Relaxed structures from a DFT study of these cases:
- H2O adsorbed on a full inhibitor layer of butanethiol (bound by BuSH → C4H9S* + ½ H2; 5.6 per nm²) on bare TiN(100)
- the reaction C4H9S* + H2O → BuSH + OH* at a full inhibitor layer of butanethiol (bound by BuSH → C4H9S* + ½ H2; 5.6 per nm²) on bare TiN(100)

They can include metastable forms and reference structures, such as a clean host or a free molecule. Learned potentials proposed many of the starting structures, and made any amorphous part.

A slab (C40H90N80S10Ti80), relaxed in r2SCAN+rVV10 with the first 80 atoms held:
300
Lattice="13.3585 0 0 0 13.3585 0 0 0 30" pbc="T T F"
N 0 0 6
N 6.679 0 6
Ti 4.676 0.668 6
Ti 11.355 0.668 6
N 2.672 1.336 6
N 9.351 1.336 6
Ti 0.668 2.004 6
Ti 7.347 2.004 6
N 5.343 2.672 6
N 12.023 2.672 6
Ti 3.34 3.34 6
Ti 10.019 3.34 6
N 1.336 4.008 6
N 8.015 4.008 6
Ti 6.011 4.676 6
Ti 12.691 4.676 6
N 4.008 5.343 6
N 10.687 5.343 6
Ti 2.004 6.011 6
Ti 8.683 6.011 6
N 0 6.679 6
N 6.679 6.679 6
Ti 4.676 7.347 6
Ti 11.355 7.347 6
N 2.672 8.015 6
N 9.351 8.015 6
Ti 0.668 8.683 6
Ti 7.347 8.683 6
N 5.343 9.351 6
N 12.023 9.351 6
Ti 3.34 10.019 6
Ti 10.019 10.019 6
N 1.336 10.687 6
N 8.015 10.687 6
Ti 6.011 11.355 6
Ti 12.691 11.355 6
N 4.008 12.023 6
N 10.687 12.023 6
Ti 2.004 12.691 6
Ti 8.683 12.691 6
Ti 0 0 8.112
Ti 6.679 0 8.112
N 4.676 0.668 8.112
N 11.355 0.668 8.112
Ti 2.672 1.336 8.112
Ti 9.351 1.336 8.112
N 0.668 2.004 8.112
N 7.347 2.004 8.112
Ti 5.343 2.672 8.112
Ti 12.023 2.672 8.112
N 3.34 3.34 8.112
N 10.019 3.34 8.112
Ti 1.336 4.008 8.112
Ti 8.015 4.008 8.112
N 6.011 4.676 8.112
N 12.691 4.676 8.112
Ti 4.008 5.343 8.112
Ti 10.687 5.343 8.112
N 2.004 6.011 8.112
N 8.683 6.011 8.112
Ti 0 6.679 8.112
Ti 6.679 6.679 8.112
N 4.676 7.347 8.112
N 11.355 7.347 8.112
Ti 2.672 8.015 8.112
Ti 9.351 8.015 8.112
N 0.668 8.683 8.112
N 7.347 8.683 8.112
Ti 5.343 9.351 8.112
Ti 12.023 9.351 8.112
N 3.34 10.019 8.112
N 10.019 10.019 8.112
Ti 1.336 10.687 8.112
Ti 8.015 10.687 8.112
N 6.011 11.355 8.112
N 12.691 11.355 8.112
Ti 4.008 12.023 8.112
Ti 10.687 12.023 8.112
N 2.004 12.691 8.112
N 8.683 12.691 8.112
Ti 4.666 0.662 10.232
Ti 11.37 0.674 10.224
Ti 0.649 1.994 10.237
Ti 7.366 2.013 10.224
Ti 3.341 3.339 10.218
Ti 10.027 3.315 10.243
Ti 5.997 4.662 10.239
Ti 12.695 4.666 10.225
N 10.685 5.34 10.238
Ti 1.984 6.004 10.24
Ti 8.672 6.022 10.211
Ti 4.688 7.349 10.222
Ti 11.346 7.362 10.223
Ti 0.677 8.689 10.221
Ti 7.331 8.677 10.231
Ti 3.325 10.008 10.234
Ti 10.026 10.028 10.22
Ti 12.676 11.345 10.237
Ti 6.024 11.361 10.221
Ti 2.02 12.697 10.222
Ti 8.68 12.691 10.24
N 6.677 0.01 10.264
N 2.667 1.34 10.263
N 9.362 1.326 10.274
N 5.347 2.662 10.275
N 12.023 2.675 10.252
N 1.334 3.997 10.28
N 8.017 4.013 10.27
N 3.998 5.35 10.265
N 6.676 6.667 10.266
N 13.347 6.682 10.268
N 2.673 8.001 10.268
N 9.341 8.026 10.259
N 12.025 9.347 10.266
N 5.335 9.358 10.264
N 1.33 10.695 10.265
N 8.019 10.68 10.266
N 4.013 12.011 10.268
N 10.683 12.031 10.273
N 0.007 13.344 10.274
N 7.417 2.042 12.245
N 3.38 3.371 12.24
Ti 10.677 5.343 12.225
N 8.73 6.047 12.245
N 4.616 0.631 12.287
N 11.416 0.677 12.252
N 0.637 1.968 12.302
N 5.942 4.641 12.302
N 12.682 4.711 12.328
N 1.923 5.976 12.296
N 11.279 7.328 12.275
N 4.73 7.375 12.254
N 7.277 8.65 12.287
N 0.723 8.71 12.257
N 3.27 9.982 12.29
N 10.072 10.049 12.262
N 12.623 11.321 12.3
N 6.071 11.386 12.251
N 2.068 12.717 12.252
N 8.613 12.656 12.292
Ti 6.684 0.025 12.372
Ti 2.677 1.347 12.408
Ti 9.392 1.312 12.39
Ti 5.343 2.651 12.379
N 10.016 3.336 12.38
Ti 1.338 3.98 12.351
Ti 8.008 4.021 12.382
Ti 3.996 5.365 12.373
Ti 6.699 6.643 12.372
Ti 13.339 6.691 12.372
Ti 2.678 7.985 12.37
Ti 9.332 8.05 12.369
Ti 12.033 9.325 12.368
Ti 5.334 9.364 12.369
Ti 1.333 10.703 12.377
Ti 8.025 10.665 12.364
Ti 4.028 11.996 12.369
Ti 10.672 12.038 12.395
Ti 0.018 13.324 12.373
Ti 12.043 2.674 12.471
S 10.218 0.046 14.543
S 6.335 1.411 14.485
S 7.62 5.382 14.525
S 3.59 6.739 14.503
S 12.943 8.082 14.509
S 8.921 9.407 14.523
S 4.948 10.743 14.496
S 0.981 12.074 14.508
S 2.6 2.586 14.575
S 12.256 2.837 14.819
H 10.962 4.863 14.765
H 9.938 3.457 15.048
H 5.441 4.538 15.14
H 1.415 5.889 15.13
H 6.761 8.49 15.105
H 10.778 7.217 15.166
H 2.786 9.905 15.177
H 8.32 12.044 15.23
H 4.321 0.392 15.341
C 10.888 3.916 15.329
H 12.22 11.218 15.315
H 0.821 1.362 15.647
C 8.858 12.902 15.646
H 8.173 0.392 15.656
C 6.386 4.694 15.673
C 2.364 6.048 15.655
C 11.73 7.397 15.68
C 7.693 8.675 15.651
C 3.749 10.056 15.677
C 5.301 0.63 15.763
C 13.21 11.378 15.755
C 1.772 1.778 15.98
H 6.753 3.713 15.976
H 2.735 5.065 15.953
H 12.126 6.434 16.008
H 8.087 7.702 15.951
H 4.122 9.07 15.963
H 0.253 10.395 16.017
H 5.789 13.04 16.004
H 2.401 0.936 16.282
H 5.771 6.553 16.544
H 1.715 7.896 16.531
H 11.056 9.248 16.524
H 6.949 10.478 16.524
H 3.096 11.883 16.591
H 8.652 2.508 16.681
H 12.524 13.161 16.733
H 4.587 2.391 16.76
H 0.946 3.582 16.773
C 10.937 4.217 16.82
C 6.19 5.599 16.877
C 2.18 6.96 16.859
C 11.529 8.323 16.872
C 7.449 9.564 16.86
C 3.603 10.96 16.892
C 5.192 1.51 16.999
H 10.28 5.072 17.015
C 13.133 12.282 16.978
C 1.558 2.747 17.13
H 11.954 4.524 17.086
H 9.818 11.642 17.107
C 9.342 12.627 17.062
H 4.598 11.252 17.245
H 0.776 12.657 17.215
H 10.115 -0.001 17.328
H 6.188 1.883 17.263
H 7.167 5.82 17.323
H 3.166 7.222 17.26
H 12.508 8.603 17.277
H 8.413 9.865 17.284
H 11.025 2.143 17.379
H 2.52 3.169 17.445
H 4.313 4.745 17.486
H 5.645 8.598 17.52
H 0.372 6.025 17.56
H 9.72 7.385 17.573
C 8.996 2.829 17.669
C 10.502 3.051 17.701
H 1.858 9.974 17.666
H 7.679 0.303 17.937
H 8.464 3.752 17.92
C 5.287 4.972 17.934
C 6.619 8.877 17.938
H 7.473 11.933 17.883
H 3.614 0.394 17.953
H 13.278 1.662 17.979
C 1.35 6.316 17.962
C 10.691 7.696 17.981
C 2.843 10.289 18.028
H 11.603 11.126 17.956
C 8.208 12.715 18.08
C 4.61 0.773 18.2
H 5.711 4.011 18.238
H 7.106 7.937 18.214
C 12.569 11.57 18.204
C 0.87 2.085 18.317
H 1.835 5.386 18.274
H 11.183 6.781 18.33
H 3.365 9.369 18.313
H 8.693 2.067 18.388
H 5.224 13.247 18.407
H 13.226 10.732 18.465
H 1.475 1.238 18.663
H 10.818 3.246 18.73
H 9.967 9.55 18.844
H 4.65 6.811 18.905
H 0.654 8.148 18.903
H 5.9 10.654 18.967
H 2.149 12.1 19
H 13.348 3.876 19.165
C 5.096 5.848 19.165
C 1.161 7.218 19.174
C 10.478 8.637 19.159
C 6.417 9.718 19.19
H 11.77 13.341 19.168
H 3.912 2.525 19.276
C 2.682 11.18 19.251
C 4.53 1.64 19.449
C 12.416 12.491 19.406
C 0.619 3.039 19.477
C 8.697 12.614 19.517
H 2.124 7.487 19.615
H 11.432 8.933 19.601
H 6.051 6.052 19.655
H 7.375 9.973 19.651
H 3.654 11.465 19.661
H 9.258 11.69 19.681
H 0.022 12.892 19.724
H 9.364 0.086 19.762
H 5.522 1.985 19.752
H 1.555 3.456 19.858
H 4.443 5.366 19.896
H 0.566 6.726 19.947
H 9.874 8.171 19.941
H 5.821 9.181 19.932
H 2.119 10.676 20.04
H 7.866 12.63 20.226
H 4.096 1.09 20.287
H 0.118 2.533 20.305
H 11.974 11.966 20.256

A slab (C36H82N80OS9Ti80), relaxed in r2SCAN+rVV10 with the first 80 atoms held:
288
Lattice="13.3585 0 0 0 13.3585 0 0 0 30" pbc="T T F"
N 0 0 6
N 6.679 0 6
Ti 4.676 0.668 6
Ti 11.355 0.668 6
N 2.672 1.336 6
N 9.351 1.336 6
Ti 0.668 2.004 6
Ti 7.347 2.004 6
N 5.343 2.672 6
N 12.023 2.672 6
Ti 3.34 3.34 6
Ti 10.019 3.34 6
N 1.336 4.008 6
N 8.015 4.008 6
Ti 6.011 4.676 6
Ti 12.691 4.676 6
N 4.008 5.343 6
N 10.687 5.343 6
Ti 2.004 6.011 6
Ti 8.683 6.011 6
N 0 6.679 6
N 6.679 6.679 6
Ti 4.676 7.347 6
Ti 11.355 7.347 6
N 2.672 8.015 6
N 9.351 8.015 6
Ti 0.668 8.683 6
Ti 7.347 8.683 6
N 5.343 9.351 6
N 12.023 9.351 6
Ti 3.34 10.019 6
Ti 10.019 10.019 6
N 1.336 10.687 6
N 8.015 10.687 6
Ti 6.011 11.355 6
Ti 12.691 11.355 6
N 4.008 12.023 6
N 10.687 12.023 6
Ti 2.004 12.691 6
Ti 8.683 12.691 6
Ti 0 0 8.112
Ti 6.679 0 8.112
N 4.676 0.668 8.112
N 11.355 0.668 8.112
Ti 2.672 1.336 8.112
Ti 9.351 1.336 8.112
N 0.668 2.004 8.112
N 7.347 2.004 8.112
Ti 5.343 2.672 8.112
Ti 12.023 2.672 8.112
N 3.34 3.34 8.112
N 10.019 3.34 8.112
Ti 1.336 4.008 8.112
Ti 8.015 4.008 8.112
N 6.011 4.676 8.112
N 12.691 4.676 8.112
Ti 4.008 5.343 8.112
Ti 10.687 5.343 8.112
N 2.004 6.011 8.112
N 8.683 6.011 8.112
Ti 0 6.679 8.112
Ti 6.679 6.679 8.112
N 4.676 7.347 8.112
N 11.355 7.347 8.112
Ti 2.672 8.015 8.112
Ti 9.351 8.015 8.112
N 0.668 8.683 8.112
N 7.347 8.683 8.112
Ti 5.343 9.351 8.112
Ti 12.023 9.351 8.112
N 3.34 10.019 8.112
N 10.019 10.019 8.112
Ti 1.336 10.687 8.112
Ti 8.015 10.687 8.112
N 6.011 11.355 8.112
N 12.691 11.355 8.112
Ti 4.008 12.023 8.112
Ti 10.687 12.023 8.112
N 2.004 12.691 8.112
N 8.683 12.691 8.112
Ti 11.373 0.649 10.229
Ti 4.671 0.659 10.234
N 9.357 1.334 10.243
Ti 0.639 1.996 10.245
Ti 7.345 2.021 10.213
Ti 3.344 3.338 10.226
Ti 10.036 3.336 10.23
Ti 5.994 4.669 10.235
Ti 12.697 4.657 10.237
N 10.687 5.344 10.236
Ti 1.982 5.997 10.241
Ti 8.668 6.024 10.207
Ti 4.686 7.352 10.224
Ti 11.346 7.353 10.221
Ti 0.684 8.683 10.226
Ti 7.335 8.687 10.235
Ti 3.333 10.011 10.232
Ti 10.037 10.043 10.223
Ti 12.67 11.344 10.232
Ti 6.029 11.371 10.225
N 10.687 12.028 10.24
Ti 2.018 12.694 10.227
Ti 8.695 12.678 10.233
N 6.687 0.011 10.272
N 2.666 1.34 10.267
N 5.344 2.664 10.273
N 12.017 2.664 10.261
N 1.334 3.991 10.282
N 8.014 4.019 10.264
N 3.996 5.351 10.267
N 6.676 6.676 10.264
N 13.348 6.675 10.27
N 2.674 8 10.269
N 9.344 8.031 10.263
N 12.03 9.339 10.264
N 5.34 9.363 10.266
N 1.332 10.69 10.266
N 8.023 10.682 10.267
N 4.016 12.013 10.271
N 0.009 13.342 10.273
Ti 9.361 1.344 12.234
N 7.408 2.055 12.239
N 3.389 3.371 12.242
Ti 10.686 5.341 12.224
N 8.73 6.053 12.24
N 10.078 10.044 12.241
N 4.629 0.638 12.305
N 11.358 0.632 12.309
N 0.612 1.955 12.307
N 10 3.352 12.339
N 5.947 4.648 12.302
N 1.924 5.968 12.293
N 11.279 7.325 12.267
N 4.732 7.379 12.256
N 0.726 8.706 12.27
N 7.282 8.66 12.294
N 3.276 9.983 12.289
N 12.642 11.311 12.26
N 6.085 11.396 12.262
N 2.072 12.72 12.253
N 8.675 12.702 12.341
Ti 6.685 0.029 12.392
Ti 2.685 1.349 12.395
Ti 5.369 2.643 12.379
Ti 1.327 3.965 12.368
Ti 7.996 4.054 12.369
N 12.681 4.676 12.388
Ti 3.997 5.36 12.373
Ti 6.691 6.664 12.376
Ti 13.347 6.681 12.378
Ti 2.681 7.985 12.372
Ti 9.327 8.04 12.366
Ti 12.039 9.313 12.351
Ti 5.338 9.373 12.375
Ti 1.347 10.696 12.383
Ti 8.036 10.677 12.355
Ti 4.034 12.003 12.375
Ti 0.02 13.316 12.361
Ti 12.006 2.659 12.505
Ti 10.697 12.039 12.605
O 10.611 12.059 14.408
S 6.399 1.383 14.527
S 2.502 2.64 14.541
S 7.606 5.483 14.524
S 3.586 6.746 14.506
S 12.936 8.008 14.51
S 8.941 9.431 14.524
S 4.941 10.75 14.512
S 1.006 12.04 14.502
H 10.065 11.38 14.849
S 11.806 2.528 14.858
H 10.795 4.723 14.863
H 9.593 3.456 15.06
H 1.412 5.899 15.132
H 10.764 7.118 15.114
H 5.434 4.662 15.193
H 2.788 9.878 15.186
H 12.375 10.887 15.202
H 4.329 0.43 15.318
H 6.773 8.693 15.27
C 10.586 3.776 15.38
H 0.653 1.426 15.503
C 11.716 7.265 15.64
C 6.391 4.816 15.704
C 2.36 6.054 15.659
C 3.74 10.062 15.696
C 13.249 11.282 15.719
C 5.293 0.662 15.782
C 7.74 8.861 15.757
C 1.591 1.824 15.887
H 12.101 6.282 15.926
H 6.758 3.835 16.011
H 2.73 5.07 15.955
H 4.132 9.09 16.006
H 8.094 7.894 16.122
H 0.432 10.432 16.143
H 5.744 13.071 16.082
H 2.198 0.971 16.201
H 12.305 13.106 16.338
H 1.721 7.903 16.539
H 11.056 9.085 16.549
H 7.201 10.803 16.496
H 8.551 2.088 16.567
H 5.834 6.703 16.571
H 3.032 11.892 16.566
H 4.562 2.474 16.674
H 0.715 3.605 16.684
C 12.842 12.269 16.799
C 10.627 4.006 16.883
C 6.223 5.735 16.906
C 2.173 6.96 16.866
C 11.521 8.147 16.865
C 7.62 9.869 16.89
C 3.555 10.986 16.891
C 5.129 1.587 16.979
C 1.337 2.776 17.042
H 9.93 4.822 17.111
H 11.629 4.354 17.158
H 6.115 1.939 17.299
H 3.155 7.209 17.283
H 12.503 8.409 17.274
H 8.621 10.108 17.267
H 4.537 11.304 17.256
H 0.381 12.684 17.27
H 10.914 1.95 17.414
H 2.286 3.214 17.374
H 7.206 5.926 17.354
H 11.05 11.243 17.382
H 4.313 4.954 17.514
H 0.336 6.058 17.539
H 9.706 7.208 17.547
C 8.811 2.366 17.592
C 10.27 2.78 17.718
H 5.756 9.12 17.658
H 1.825 9.964 17.669
H 3.464 0.527 17.849
H 13.071 1.646 17.858
H 8.148 3.183 17.895
C 11.966 11.613 17.859
C 5.296 5.144 17.962
C 1.319 6.317 17.952
C 10.682 7.495 17.958
C 6.758 9.353 18.036
C 2.792 10.324 18.034
C 4.445 0.902 18.157
H 8.589 1.504 18.226
C 0.646 2.09 18.214
H 5.679 4.167 18.271
H 1.777 5.37 18.252
H 11.163 6.564 18.277
H 12.48 10.729 18.256
H 5.027 0.017 18.439
H 7.172 8.405 18.4
H 3.339 9.431 18.36
H 11.055 0.061 18.643
H 1.267 1.257 18.565
H 10.505 2.989 18.766
H 6.255 11.301 18.843
H 4.764 7.027 18.906
H 0.678 8.157 18.919
H 10.008 9.344 18.878
H 1.995 12.132 18.93
C 11.606 12.548 19.005
H 3.705 2.702 19.119
H 13.086 3.867 19.054
C 5.144 6.04 19.183
C 1.147 7.204 19.178
C 10.489 8.406 19.164
C 6.663 10.346 19.185
C 2.575 11.252 19.221
C 4.287 1.811 19.368
C 0.357 3.033 19.374
H 12.505 12.914 19.508
H 2.114 7.43 19.634
H 11.451 8.659 19.618
H 7.65 10.545 19.611
H 3.527 11.603 19.626
H 5.26 2.146 19.738
H 6.106 6.19 19.68
H 10.985 12.046 19.75
H 1.28 3.455 19.781
H 4.455 5.609 19.913
H 0.525 6.72 19.934
H 9.872 7.932 19.93
H 6.02 9.976 19.986
H 2.034 10.748 20.024
H 3.777 1.298 20.186
H 13.199 2.517 20.186

A slab (C36H82N80OS9Ti80), relaxed in r2SCAN+rVV10 with the first 80 atoms held:
288
Lattice="13.3585 0 0 0 13.3585 0 0 0 30" pbc="T T F"
N 0 0 6
N 6.679 0 6
Ti 4.676 0.668 6
Ti 11.355 0.668 6
N 2.672 1.336 6
N 9.351 1.336 6
Ti 0.668 2.004 6
Ti 7.347 2.004 6
N 5.343 2.672 6
N 12.023 2.672 6
Ti 3.34 3.34 6
Ti 10.019 3.34 6
N 1.336 4.008 6
N 8.015 4.008 6
Ti 6.011 4.676 6
Ti 12.691 4.676 6
N 4.008 5.343 6
N 10.687 5.343 6
Ti 2.004 6.011 6
Ti 8.683 6.011 6
N 0 6.679 6
N 6.679 6.679 6
Ti 4.676 7.347 6
Ti 11.355 7.347 6
N 2.672 8.015 6
N 9.351 8.015 6
Ti 0.668 8.683 6
Ti 7.347 8.683 6
N 5.343 9.351 6
N 12.023 9.351 6
Ti 3.34 10.019 6
Ti 10.019 10.019 6
N 1.336 10.687 6
N 8.015 10.687 6
Ti 6.011 11.355 6
Ti 12.691 11.355 6
N 4.008 12.023 6
N 10.687 12.023 6
Ti 2.004 12.691 6
Ti 8.683 12.691 6
Ti 0 0 8.112
Ti 6.679 0 8.112
N 4.676 0.668 8.112
N 11.355 0.668 8.112
Ti 2.672 1.336 8.112
Ti 9.351 1.336 8.112
N 0.668 2.004 8.112
N 7.347 2.004 8.112
Ti 5.343 2.672 8.112
Ti 12.023 2.672 8.112
N 3.34 3.34 8.112
N 10.019 3.34 8.112
Ti 1.336 4.008 8.112
Ti 8.015 4.008 8.112
N 6.011 4.676 8.112
N 12.691 4.676 8.112
Ti 4.008 5.343 8.112
Ti 10.687 5.343 8.112
N 2.004 6.011 8.112
N 8.683 6.011 8.112
Ti 0 6.679 8.112
Ti 6.679 6.679 8.112
N 4.676 7.347 8.112
N 11.355 7.347 8.112
Ti 2.672 8.015 8.112
Ti 9.351 8.015 8.112
N 0.668 8.683 8.112
N 7.347 8.683 8.112
Ti 5.343 9.351 8.112
Ti 12.023 9.351 8.112
N 3.34 10.019 8.112
N 10.019 10.019 8.112
Ti 1.336 10.687 8.112
Ti 8.015 10.687 8.112
N 6.011 11.355 8.112
N 12.691 11.355 8.112
Ti 4.008 12.023 8.112
Ti 10.687 12.023 8.112
N 2.004 12.691 8.112
N 8.683 12.691 8.112
Ti 11.357 0.637 10.229
Ti 4.671 0.663 10.241
Ti 0.65 1.991 10.24
Ti 7.361 2.014 10.228
Ti 3.338 3.342 10.235
Ti 10.006 3.334 10.218
Ti 5.99 4.668 10.231
Ti 12.704 4.663 10.249
N 10.686 5.344 10.23
Ti 1.986 5.991 10.234
Ti 8.666 6.035 10.202
Ti 4.684 7.354 10.225
Ti 11.346 7.36 10.208
Ti 0.688 8.674 10.23
Ti 7.333 8.691 10.234
Ti 3.334 10.013 10.231
Ti 10.031 10.042 10.22
Ti 12.675 11.335 10.226
Ti 6.036 11.374 10.23
N 10.686 12.02 10.239
Ti 2.023 12.688 10.224
Ti 8.698 12.697 10.245
N 6.689 0.015 10.28
N 2.667 1.34 10.267
N 9.363 1.338 10.268
N 5.346 2.664 10.273
N 12.012 2.662 10.275
N 1.331 3.988 10.28
N 8.005 4.026 10.26
N 3.996 5.35 10.268
N 6.672 6.679 10.263
N 13.35 6.674 10.262
N 2.675 7.999 10.271
N 9.341 8.035 10.259
N 12.033 9.336 10.262
N 5.341 9.366 10.267
N 1.334 10.685 10.263
N 8.025 10.689 10.274
N 4.02 12.014 10.273
N 0.008 13.337 10.266
N 11.389 0.6 12.249
Ti 10.687 5.355 12.209
N 8.726 6.066 12.235
N 11.276 7.33 12.246
N 10.086 10.041 12.233
N 4.622 0.639 12.307
N 0.589 1.943 12.294
N 7.421 2.061 12.264
N 3.393 3.367 12.265
N 9.98 3.417 12.266
N 5.945 4.653 12.297
N 1.923 5.963 12.286
N 4.73 7.381 12.26
N 0.726 8.702 12.286
N 7.277 8.663 12.293
Ti 12.048 9.298 12.342
N 3.278 9.981 12.288
N 12.65 11.296 12.252
N 6.09 11.4 12.265
N 2.067 12.716 12.256
Ti 0.02 13.3 12.349
Ti 6.695 0.043 12.4
Ti 2.667 1.354 12.379
Ti 9.39 1.373 12.362
Ti 5.364 2.648 12.376
Ti 11.996 2.659 12.368
Ti 1.316 3.962 12.388
Ti 7.992 4.067 12.36
Ti 3.995 5.357 12.373
Ti 6.683 6.673 12.375
Ti 13.352 6.66 12.374
Ti 2.684 7.987 12.371
Ti 9.322 8.044 12.376
Ti 5.34 9.378 12.378
Ti 1.349 10.69 12.384
Ti 8.039 10.681 12.374
Ti 4.035 12.008 12.376
N 8.684 12.707 12.366
N 12.669 4.66 12.453
Ti 10.702 12.009 12.6
O 10.727 12.133 14.394
S 6.311 1.428 14.534
S 2.276 2.705 14.515
S 7.598 5.513 14.52
S 3.588 6.739 14.511
S 12.904 7.877 14.514
S 8.976 9.428 14.492
S 4.945 10.758 14.512
S 1.006 11.982 14.515
S 10.744 1.859 14.554
H 10.636 12.994 14.844
H 10.741 6.864 14.903
H 10.125 4.129 15.042
H 1.425 5.878 15.145
H 4.175 0.526 15.208
H 0.161 1.752 15.217
H 5.446 4.67 15.223
H 6.8 8.679 15.235
H 2.793 9.896 15.195
H 12.355 10.83 15.192
H 8.838 2.997 15.423
C 9.912 3.168 15.515
C 11.656 6.992 15.499
C 5.115 0.746 15.726
C 1.12 1.953 15.703
C 6.403 4.848 15.724
C 2.371 6.045 15.671
H 12.056 5.994 15.718
C 7.767 8.859 15.718
C 3.75 10.068 15.699
C 13.271 11.137 15.698
H 1.545 0.985 15.98
H 6.786 3.877 16.048
H 2.749 5.066 15.976
H 4.137 9.091 15.999
H 0.436 10.229 16.012
H 8.122 7.901 16.104
H 5.527 13.153 16.069
H 7.244 10.822 16.422
H 4.416 2.612 16.533
H 1.726 7.899 16.537
H 10.838 8.681 16.526
H 5.828 6.741 16.567
H 3.092 11.91 16.583
H 12.433 12.92 16.55
H 0.362 3.727 16.656
H 8.116 1.406 16.846
C 11.345 7.745 16.783
C 7.644 9.888 16.834
C 4.889 1.693 16.895
C 0.941 2.836 16.929
C 6.229 5.782 16.913
C 2.171 6.956 16.872
C 3.584 10.986 16.902
C 12.948 12.015 16.893
C 10.332 3.202 16.977
H 11.403 3.423 17.035
H 9.586 6.595 17.247
H 8.645 10.123 17.217
H 10.545 1.086 17.294
H 5.857 1.98 17.317
H 1.92 3.202 17.259
H 3.148 7.203 17.302
H 12.285 8.024 17.271
H 4.575 11.27 17.274
H 9.81 4.046 17.444
H 7.211 5.992 17.356
H 11.134 11.012 17.447
H 0.521 12.349 17.367
H 4.328 4.999 17.544
H 0.324 6.057 17.512
H 3.056 0.8 17.581
H 5.753 9.206 17.601
H 12.691 1.653 17.729
H 1.803 10.053 17.674
C 8.534 1.614 17.835
C 10.021 1.929 17.758
C 10.497 6.934 17.754
C 1.296 6.322 17.946
C 12.088 11.279 17.915
C 4.037 1.063 17.991
C 5.313 5.196 17.982
H 11.044 6.025 18.035
C 6.762 9.405 17.979
C 2.796 10.338 18.036
C 0.266 2.101 18.081
H 12.575 10.332 18.176
H 4.495 0.118 18.301
H 7.98 2.456 18.261
H 5.701 4.222 18.297
H 1.748 5.378 18.267
H 7.14 8.446 18.349
H 3.288 9.403 18.327
H 0.902 1.262 18.388
H 8.345 0.739 18.461
H 9.59 8.634 18.746
H 10.431 2.032 18.768
H 6.34 11.38 18.777
H 3.419 2.922 18.933
H 4.784 7.088 18.91
H 0.628 8.173 18.867
H 12.701 3.835 19.006
C 10.142 7.727 19.005
H 2.164 12.18 18.997
H 11.335 13.029 18.957
C 6.701 10.407 19.124
C 3.867 1.963 19.207
C 5.168 6.105 19.195
C 1.092 7.225 19.154
C 11.847 12.091 19.181
C 13.353 3 19.279
C 2.658 11.239 19.255
H 11.046 8.034 19.538
H 2.047 7.461 19.631
H 7.694 10.564 19.556
H 4.833 2.176 19.673
H 0.922 3.424 19.67
H 6.134 6.263 19.683
H 9.527 7.145 19.694
H 3.637 11.488 19.672
H 12.794 12.341 19.669
H 4.485 5.679 19.934
H 0.451 6.752 19.902
H 6.038 10.069 19.923
H 11.237 11.54 19.899
H 3.228 1.499 19.961
H 2.071 10.758 20.04
H 12.87 2.45 20.089
